Relaxed surfaces of VMg3S4 (Pm-3m)

Miller indices refer to the conventional cell with roughly a = 5.2 Å. A slab's termination, or an adsorbate's site, needn't be the most stable one. Unless it was free, the lattice is the bulk crystal's, which may come from another functional.

A (100) slab (12 Mg, 16 S and 4 V atoms), relaxed in r2SCAN+rVV10 with the first 16 atoms held:
32
Lattice="7.2976 0 0 0 7.2976 0 0 0 22.3002" pbc="T T F"
V 0 0 9.86
Mg 3.649 0 9.86
S 1.824 1.824 9.86
S 5.473 1.824 9.86
Mg 0 3.649 9.86
V 3.649 3.649 9.86
S 1.824 5.473 9.86
S 5.473 5.473 9.86
S 0 0 12.44
S 3.649 0 12.44
Mg 1.824 1.824 12.44
Mg 5.473 1.824 12.44
S 0 3.649 12.44
S 3.649 3.649 12.44
Mg 1.824 5.473 12.44
Mg 5.473 5.473 12.44
S 3.649 0 7.178
S 0 3.649 7.178
S 0 0 7.269
S 3.649 3.649 7.269
Mg 1.824 1.824 7.377
Mg 5.473 1.824 7.377
Mg 1.824 5.473 7.377
Mg 5.473 5.473 7.377
V 0 0 14.888
Mg 3.649 0 14.94
Mg 0 3.649 14.94
V 3.649 3.649 14.888
S 1.824 1.824 15.076
S 5.473 1.824 15.076
S 1.824 5.473 15.076
S 5.473 5.473 15.076

A (110) slab (18 Mg, 24 S and 6 V atoms), relaxed in r2SCAN+rVV10:
48
Lattice="7.2976 0 0 0 10.3203 0 0 0 25.5064" pbc="T T F"
S 1.867 0 7.294
S 1.867 5.16 7.294
Mg 1.833 2.58 7.579
Mg 1.833 7.74 7.579
S 3.663 2.58 9.127
S 7.255 2.58 9.089
S 3.663 7.74 9.127
S 7.255 7.74 9.089
Mg 0.172 0 9.154
V 3.471 0 9.212
Mg 0.172 5.16 9.154
V 3.471 5.16 9.212
S 5.48 0 10.846
S 5.48 5.16 10.846
Mg 1.81 2.58 10.924
Mg 5.47 2.58 10.886
Mg 1.81 7.74 10.924
Mg 5.47 7.74 10.886
S 1.815 0 11.031
S 1.815 5.16 11.031
Mg 3.721 0 12.753
V 7.235 0 12.753
S 3.67 2.58 12.753
S 7.27 2.58 12.753
Mg 3.721 5.16 12.753
V 7.235 5.16 12.753
S 3.67 7.74 12.753
S 7.27 7.74 12.753
S 1.815 0 14.475
S 1.815 5.16 14.475
Mg 1.81 2.58 14.582
Mg 5.47 2.58 14.621
Mg 1.81 7.74 14.582
Mg 5.47 7.74 14.621
S 5.48 0 14.661
S 5.48 5.16 14.661
V 3.471 0 16.294
V 3.471 5.16 16.294
Mg 0.172 0 16.352
S 3.663 2.58 16.379
S 7.255 2.58 16.417
Mg 0.172 5.16 16.352
S 3.663 7.74 16.379
S 7.255 7.74 16.417
Mg 1.833 2.58 17.928
Mg 1.833 7.74 17.928
S 1.867 0 18.213
S 1.867 5.16 18.213

A (310) slab (42 Mg, 56 S and 14 V atoms), relaxed in r2SCAN+rVV10 with the first 40 atoms held:
112
Lattice="10.3203 0 0 0 16.3179 0 0 0 27.6143" pbc="T T F"
S 0 4.079 12.175
Mg 2.58 4.079 12.175
S 5.16 4.079 12.175
Mg 7.74 4.079 12.175
S 0 12.238 12.175
Mg 2.58 12.238 12.175
S 5.16 12.238 12.175
Mg 7.74 12.238 12.175
V 0 6.527 12.991
S 2.58 6.527 12.991
V 5.16 6.527 12.991
S 7.74 6.527 12.991
Mg 0 14.686 12.991
S 2.58 14.686 12.991
Mg 5.16 14.686 12.991
S 7.74 14.686 12.991
S 0 0.816 13.807
Mg 2.58 0.816 13.807
S 5.16 0.816 13.807
Mg 7.74 0.816 13.807
S 0 8.975 13.807
Mg 2.58 8.975 13.807
S 5.16 8.975 13.807
Mg 7.74 8.975 13.807
Mg 0 3.264 14.623
S 2.58 3.264 14.623
Mg 5.16 3.264 14.623
S 7.74 3.264 14.623
V 0 11.423 14.623
S 2.58 11.423 14.623
V 5.16 11.423 14.623
S 7.74 11.423 14.623
S 0 5.711 15.439
Mg 2.58 5.711 15.439
S 5.16 5.711 15.439
Mg 7.74 5.711 15.439
S 0 13.87 15.439
Mg 2.58 13.87 15.439
S 5.16 13.87 15.439
Mg 7.74 13.87 15.439
S 0 13.985 7.34
S 5.16 13.985 7.34
Mg 2.58 14.14 7.565
Mg 7.74 14.14 7.565
S 2.58 0.209 8.028
S 7.74 0.209 8.028
Mg 0 0.053 8.212
Mg 5.16 0.053 8.212
S 0 2.518 8.913
S 5.16 2.518 8.913
Mg 2.58 2.516 9.059
Mg 7.74 2.516 9.059
S 2.58 4.966 9.644
S 7.74 4.966 9.644
S 2.58 13.116 9.747
S 7.74 13.116 9.747
Mg 0 4.902 9.827
Mg 5.16 4.902 9.827
V 0 13.312 9.756
V 5.16 13.312 9.756
S 0 7.345 10.524
S 5.16 7.345 10.524
Mg 2.58 15.552 10.527
Mg 7.74 15.552 10.527
Mg 2.58 7.328 10.65
Mg 7.74 7.328 10.65
S 0 15.602 10.612
S 5.16 15.602 10.612
S 2.58 9.776 11.301
S 7.74 9.776 11.301
V 0 1.691 11.354
S 2.58 1.653 11.402
V 5.16 1.691 11.354
S 7.74 1.653 11.402
Mg 0 9.705 11.468
Mg 5.16 9.705 11.468
V 0 0.094 16.13
V 5.16 0.094 16.13
S 2.58 8.135 16.214
S 7.74 8.135 16.214
S 2.58 0.026 16.278
S 7.74 0.026 16.278
Mg 0 8.081 16.305
Mg 5.16 8.081 16.305
Mg 2.58 2.454 16.973
Mg 7.74 2.454 16.973
S 0 10.518 16.988
S 5.16 10.518 16.988
S 0 2.414 17.132
S 5.16 2.414 17.132
Mg 2.58 10.572 17.082
Mg 7.74 10.572 17.082
V 0 4.886 17.745
V 5.16 4.886 17.745
S 2.58 4.822 17.929
S 7.74 4.822 17.929
Mg 0 12.824 17.914
Mg 5.16 12.824 17.914
S 2.58 13.024 17.888
S 7.74 13.024 17.888
Mg 2.58 7.252 18.564
Mg 7.74 7.252 18.564
S 0 7.224 18.751
S 5.16 7.224 18.751
V 0 9.716 19.327
V 5.16 9.716 19.327
S 2.58 9.576 19.529
S 7.74 9.576 19.529
Mg 2.58 11.939 20.061
Mg 7.74 11.939 20.061
S 0 12.042 20.312
S 5.16 12.042 20.312

A (210) slab (30 Mg, 40 S and 10 V atoms), relaxed in r2SCAN+rVV10 with the first 32 atoms held:
80
Lattice="10.3203 0 0 -5.1602 11.5385 0 0 0 27.2523" pbc="T T F"
V 0 2.308 11.895
S 2.58 2.308 11.895
V 5.16 2.308 11.895
S 7.74 2.308 11.895
Mg -2.58 8.077 11.895
S 0 8.077 11.895
Mg 2.58 8.077 11.895
S 5.16 8.077 11.895
S 0 4.615 13.049
Mg 2.58 4.615 13.049
S 5.16 4.615 13.049
Mg 7.74 4.615 13.049
S -2.58 10.385 13.049
Mg 0 10.385 13.049
S 2.58 10.385 13.049
Mg 5.16 10.385 13.049
S 0 1.154 14.203
Mg 2.58 1.154 14.203
S 5.16 1.154 14.203
Mg 7.74 1.154 14.203
S -2.58 6.923 14.203
V 0 6.923 14.203
S 2.58 6.923 14.203
V 5.16 6.923 14.203
Mg 0 3.462 15.357
S 2.58 3.462 15.357
Mg 5.16 3.462 15.357
S 7.74 3.462 15.357
Mg -2.58 9.231 15.357
S 0 9.231 15.357
Mg 2.58 9.231 15.357
S 5.16 9.231 15.357
S 0 10.446 7.341
S 5.16 10.446 7.341
Mg -2.58 10.575 7.585
Mg 2.58 10.575 7.585
S 2.58 1.336 8.366
S 7.74 1.336 8.366
Mg 0 1.151 8.534
Mg 5.16 1.151 8.534
S 0 3.484 9.581
S 5.16 3.484 9.581
S -2.58 9.266 9.609
S 2.58 9.266 9.609
V 0 9.452 9.64
V 5.16 9.452 9.64
Mg 2.58 3.477 9.714
Mg 7.74 3.477 9.714
Mg 2.58 0.033 10.719
Mg 7.74 0.033 10.719
S -2.58 5.778 10.696
S 2.58 5.778 10.696
S 0 0.055 10.808
S 5.16 0.055 10.808
Mg 0 5.682 10.84
Mg 5.16 5.682 10.84
V 0 0.095 16.387
V 5.16 0.095 16.387
S 0 5.729 16.432
S 5.16 5.729 16.432
S 2.58 0 16.521
S 7.74 0 16.521
Mg 2.58 5.753 16.533
Mg 7.74 5.753 16.533
Mg 2.58 2.273 17.539
Mg 7.74 2.273 17.539
S 0 2.232 17.702
S 5.16 2.232 17.702
Mg 0 7.877 17.673
Mg 5.16 7.877 17.673
S -2.58 8.07 17.669
S 2.58 8.07 17.669
V 0 4.604 18.634
V 5.16 4.604 18.634
S 2.58 4.436 18.827
S 7.74 4.436 18.827
Mg -2.58 6.7 19.675
Mg 2.58 6.7 19.675
S 0 6.77 19.937
S 5.16 6.77 19.937
